Relaxed structures from a DFT study of these cases:
- tetrakis(tert-butoxo)hafnium adsorbed on a full inhibitor layer of butylphosphonic acid (bound by BuPO3H2 + OH* → PC4H10O3* + H2O; 3.4 per nm²) on amorphous SiO2 with 4.1 OH per nm²
- the reaction [C4H9O3P]H* + Hf(OtBu)4 → [C4H9O3P]Hf(OtBu)3* + tBuOH (Hf(OtBu)4 = tetrakis(tert-butoxo)hafnium) at a full inhibitor layer of butylphosphonic acid (bound by BuPO3H2 + OH* → PC4H10O3* + H2O; 3.4 per nm²) on amorphous SiO2 with 4.1 OH per nm²
- the reaction O-H* + Hf(OtBu)4 → O-Hf(OtBu)3* + tBuOH (Hf(OtBu)4 = tetrakis(tert-butoxo)hafnium) at a full inhibitor layer of butylphosphonic acid (bound by BuPO3H2 + OH* → PC4H10O3* + H2O; 3.4 per nm²) on amorphous SiO2 with 4.1 OH per nm²
- tetrakis(tert-butoxo)hafnium adsorbed on a full inhibitor layer of butylphosphonic acid (bound by BuPO3H2 + OH* → PC4H10O3* + H2O; 3.4 per nm²), less one molecule per cell, on amorphous SiO2 with 4.1 OH per nm²
- the reaction O-H* + Hf(OtBu)4 → O-Hf(OtBu)3* + tBuOH (Hf(OtBu)4 = tetrakis(tert-butoxo)hafnium) at a full inhibitor layer of butylphosphonic acid (bound by BuPO3H2 + OH* → PC4H10O3* + H2O; 3.4 per nm²), less one molecule per cell, on amorphous SiO2 with 4.1 OH per nm²
- the reaction [C4H9O3P]H* + Hf(OtBu)4 → [C4H9O3P]Hf(OtBu)3* + tBuOH (Hf(OtBu)4 = tetrakis(tert-butoxo)hafnium) at a full inhibitor layer of butylphosphonic acid (bound by BuPO3H2 + OH* → PC4H10O3* + H2O; 3.4 per nm²), less one molecule per cell, on amorphous SiO2 with 4.1 OH per nm²

They can include metastable forms and reference structures, such as a clean host or a free molecule. Learned potentials proposed many of the starting structures, and made any amorphous part.

A slab (C28H74HfO71P4Si29), relaxed in r2SCAN+rVV10 with the first 34 atoms held:
207
Lattice="12.0481 0 0 -0.1842 12.0409 0 0 0 35" pbc="T T F"
H 6.495 8.504 6
H 1.397 2.37 6.221
H 5.891 4.253 6.189
H 11.44 11.547 6.236
O 0.269 11.591 6.618
O 0.771 2.226 6.933
O 8.161 3.645 7.092
H 10.633 4.226 7.212
Si 6.606 3.958 7.436
Si 6.571 8.685 7.449
Si 0.771 0.764 7.654
O 7.192 10.182 7.743
H 2.94 4.14 7.884
Si 9.444 3.98 8.027
O 5.941 2.668 8.147
O 7.549 7.546 8.092
O 5.076 8.57 8.086
O 2.237 0.405 8.21
O 6.488 5.182 8.481
O 9.145 0.083 8.704
O 11.695 0.874 8.784
O 9.067 5.368 8.81
O 3.884 10.753 8.875
O 9.703 2.679 8.951
Si 7.654 6.183 8.968
Si 7.948 10.878 9.001
Si 3.326 0.06 9.346
Si 10.2 1.178 9.301
Si 4.285 9.267 9.312
O 8.806 9.659 9.647
O 2.968 8.441 9.835
O 6.863 11.426 10.101
O 5.329 9.28 10.562
O 2.308 11.819 10.685
Si 3.002 4.31 9.333
O 2.995 5.903 9.484
O 4.471 1.166 9.661
Si 5.357 2.521 9.669
O 4.372 3.75 9.987
O 1.786 3.627 10.159
O 7.316 6.455 10.52
Si 2.845 7.034 10.599
O 6.506 2.633 10.832
O 10.335 1.104 10.9
Si 9.195 9.469 11.209
O 1.416 6.814 11.34
O 10.69 9.998 11.414
O 11.713 3.296 11.552
O 4.137 7.042 11.59
Si 1.281 3.341 11.675
O 9.018 7.963 11.745
Si 7.105 11.492 11.707
O 9.028 3.174 11.789
Si 10.448 2.368 11.919
Si 4.992 8.394 11.925
O 7.958 0.866 12.049
Si 7.599 2.436 12.018
Si 7.69 7.052 11.966
Si 2 0.318 12.118
O 8.175 10.356 12.103
O 1.962 1.949 12.193
O 0.3 11.873 12.293
O 6.431 7.939 12.521
O 1.668 4.59 12.669
Si 11.466 10.597 12.691
O 5.87 11.349 12.741
Si 1.157 6.137 12.802
O 4.028 9.263 12.89
O 8.047 5.879 13.006
O 0.401 9.394 13.133
O 2.739 11.628 13.23
O 10.759 1.784 13.381
O 11.687 6.17 13.397
O 7.093 2.756 13.544
H 5.277 4.527 13.847
O 1.922 7.183 13.806
O 10.382 11.164 13.776
Si 3.372 10.313 13.944
H 3.832 1.969 14.105
O 5.222 5.47 14.061
Si 1.148 8.551 14.297
Si 10.336 0.616 14.401
H 7.914 10.188 14.402
Si 5.959 11.299 14.397
Si 8.579 5.656 14.52
O 9.291 4.222 14.627
H 3.049 3.441 14.701
O 8.804 0.939 14.789
Si 7.459 1.832 14.863
Si 11.245 6.661 14.911
O 9.639 6.826 14.919
O 2.281 9.54 14.874
O 7.092 10.266 14.896
O 4.536 10.783 14.939
O 6.279 0.748 14.992
H 1.541 1.443 14.973
C 3.442 2.464 14.996
H 5.644 8.16 15.126
O -0.047 8.063 15.27
H 9.782 3.88 15.406
P 5.696 5.81 15.535
O 7.28 5.829 15.508
H 4.09 7.484 15.645
O 11.295 0.653 15.699
C 2.36 1.634 15.674
H 4.276 2.627 15.678
C 5.169 7.478 15.834
H 2.764 0.656 15.959
O 11.777 5.559 15.983
O 7.465 2.778 16.181
H 1.402 3.307 16.62
O 5.176 4.875 16.556
O 10.642 2.884 16.69
C 1.818 2.339 16.913
P 11.156 1.503 17.048
H 2.236 5.639 16.954
C 5.471 7.868 17.291
H 4.804 9.921 17.278
H 5.29 3.572 17.404
H 1.817 7.312 17.351
H 6.525 8.15 17.379
H 2.655 2.555 17.585
H 11.3 3.837 17.632
H 7.737 5.038 17.638
P -0.045 5.885 17.562
H 3.538 8.757 17.592
C 0.771 1.548 17.705
P 7.188 2.745 17.742
C 1.71 6.272 17.677
H 1.08 0.506 17.844
C 4.585 8.994 17.812
O 5.639 2.764 17.893
H 5.324 6.992 17.932
H 8.971 10.107 17.865
O 10.264 0.704 17.959
O 11.08 6.933 18.022
O 11.836 4.485 18.221
H 9.339 8.423 18.299
H 11.354 10.702 18.339
O 7.738 1.517 18.393
C 7.887 4.256 18.385
H 8.968 4.11 18.488
H 0.644 1.966 18.707
C 9.008 9.387 18.687
H 11.759 9.076 18.914
H 3.386 6.259 19.01
C 2.307 6.079 19.074
H 8.003 9.285 19.105
C 11.37 10.05 19.212
C 4.764 9.19 19.309
H 2.191 5.031 19.369
H 7.409 6.774 19.373
H 5.793 9.463 19.548
H 6.155 4.64 19.615
C 7.246 4.661 19.716
H 4.116 9.98 19.691
Hf 9.233 0.925 19.835
H 1.833 8.03 19.839
C 9.96 9.885 19.771
H 4.531 8.272 19.855
H -0.025 10.49 19.971
C 1.702 6.984 20.14
C 7.669 6.056 20.158
H 0.62 6.823 20.192
O 9.474 11.141 20.238
H 5.805 0.003 20.283
H 8.757 6.102 20.258
O 10.605 2.165 20.401
H 0.853 3.484 20.359
H 7.496 3.926 20.487
H 10.77 4.765 20.646
H 10.318 7.941 20.637
H 5.504 2.387 21.009
C 9.981 8.929 20.957
O 7.909 1.273 21.217
H 1.071 1.912 21.162
C 0.652 2.915 21.268
H 6.604 10.935 21.259
C 5.909 11.777 21.303
H 5.907 6.374 21.376
H 8.982 8.842 21.388
C 11.196 2.837 21.51
C 6.994 6.446 21.465
C 2.323 6.754 21.51
H 3.4 6.938 21.494
C 10.595 4.237 21.585
H 10.656 9.304 21.729
H 9.518 4.168 21.758
H 2.17 5.723 21.838
H 7.237 7.468 21.756
H 5.015 11.463 21.845
C 6.77 0.926 21.976
C 5.822 2.121 22.019
H 1.151 3.408 22.106
H 7.301 5.785 22.279
H 1.885 7.413 22.261
H 11.039 4.813 22.4
H 6.321 2.983 22.465
H 4.934 1.892 22.612
H 11.314 1.04 22.701
C 10.902 2.048 22.781
H 9.825 1.969 22.93
H 7.764 11.774 23.333
C 7.227 0.55 23.383
H 11.344 2.536 23.652
H 7.703 1.404 23.869
H 6.38 0.234 23.997
